Relaxed crystal structures

Eu2SBr2 (P-3m1), relaxed in r2SCAN+rVV10:
{"group": "P-3m1", "cell": {"a": 4.263, "c": 9.719}, "sites": [["Eu", "2d", "1/3", "2/3", 0.1698], ["S", "1a", 0, 0, 0], ["Br", "2d", "1/3", "2/3", 0.657]]}

Eu2GeS4 (P21), relaxed in r2SCAN+rVV10:
{"group": "P2_1", "cell": {"a": 6.596, "b": 6.711, "c": 7.974, "beta": 108.07}, "sites": [["Eu", "2a", 0.2179, 0.28, 0.5532], ["Eu", "2a", 0.2608, 0.289, 0.0657], ["Ge", "2a", 0.2322, 0.7524, 0.3029], ["S", "2a", 0.4141, 0.7086, 0.5846], ["S", "2a", 0.4262, 0.721, 0.1219], ["S", "2a", 0.0249, 0.0194, 0.2477], ["S", "2a", 0.9861, 0.514, 0.2358]]}

Eu2BS3Br (P21/m), relaxed in r2SCAN+rVV10:
{"group": "P2_1/m", "cell": {"a": 6.635, "b": 6.356, "c": 8.212, "beta": 112.26}, "sites": [["Eu", "2e", 0.2395, 0.25, 0.069], ["Eu", "2e", 0.2565, 0.25, 0.5688], ["B", "2e", 0.8344, 0.25, 0.6331], ["S", "2e", 0.6047, 0.25, 0.4234], ["S", "4f", 0.0226, 0.511, 0.2632], ["Br", "2e", 0.5998, 0.25, 0.9277]]}

Eu2AlS3Br (P21), relaxed in r2SCAN+rVV10:
{"group": "P2_1", "cell": {"a": 6.793, "b": 6.878, "c": 7.926, "beta": 108.72}, "sites": [["Eu", "2a", 0.2155, 0.2912, 0.5479], ["Eu", "2a", 0.2194, 0.28, 0.065], ["Al", "2a", 0.2256, 0.7596, 0.331], ["S", "2a", 0.441, 0.7035, 0.5968], ["Br", "2a", 0.4156, 0.7318, 0.1062], ["S", "2a", 0.0222, 0.0174, 0.255], ["S", "2a", 0.9896, 0.5243, 0.2417]]}

Eu3SBr4 (Amm2), relaxed in r2SCAN+rVV10:
{"group": "Amm2", "cell": {"a": 4.406, "b": 14.642, "c": 7.519}, "sites": [["Eu", "2b", 0.5, 0, 0], ["Eu", "4d", 0, 0.3221, 0.8985], ["S", "2a", 0, 0, 0.2548], ["Br", "4d", 0, 0.1159, 0.7772], ["Br", "4e", 0.5, 0.2927, 0.6182]]}

Eu3GeS4Br2 (R3), relaxed in r2SCAN+rVV10:
{"group": "R3", "cell": {"a": 8.229, "c": 14.477}, "sites": [["Eu", "9b", 0.412, 0.0177, 0], ["Ge", "3a", 0, 0, 0.0878], ["S", "9b", 0.7437, -0.0178, 0.0292], ["S", "3a", 0, 0, 0.2402], ["Br", "3a", 0, 0, 0.526], ["Br", "3a", 0, 0, 0.8009]]}

Eu3GeS4Br2 (P31m), relaxed in r2SCAN+rVV10:
{"group": "P31m", "cell": {"a": 7.38, "c": 6.099}, "sites": [["Eu", "3c", 0.3451, 0, 0], ["Ge", "1a", 0, 0, 0.3911], ["S", "1a", 0, 0, 0.7566], ["S", "3c", 0.7097, 0, 0.2639], ["Br", "2b", "1/3", "2/3", 0.7202]]}

Eu2BS3Br (Ama2), relaxed in r2SCAN:
{"group": "Ama2", "cell": {"a": 8.086, "b": 13.38, "c": 7.248}, "sites": [["Eu", "4a", 0, 0, 0], ["Eu", "4b", 0.25, 0.1907, 0.405], ["B", "4b", 0.25, 0.1779, 0.9519], ["S", "4b", 0.25, 0.0847, 0.7645], ["S", "8c", 0.0562, 0.2149, 0.0631], ["Br", "4b", 0.25, 0.469, 0.8006]]}

Eu2BS3Br (Cc), relaxed in r2SCAN+rVV10:
{"group": "Cc", "cell": {"a": 6.754, "b": 9.636, "c": 10.39, "beta": 82.53}, "sites": [["Eu", "4a", 0.045, 0.0046, 0], ["Eu", "4a", 0.4875, 0.1787, 0.2318], ["B", "4a", 0.9649, 0.2685, 0.1951], ["S", "4a", 0.884, 0.0971, 0.2569], ["S", "4a", 0.7861, 0.4119, 0.2341], ["S", "4a", 0.1869, 0.2861, 0.0759], ["Br", "4a", 0.1974, 0.3025, 0.4473]]}
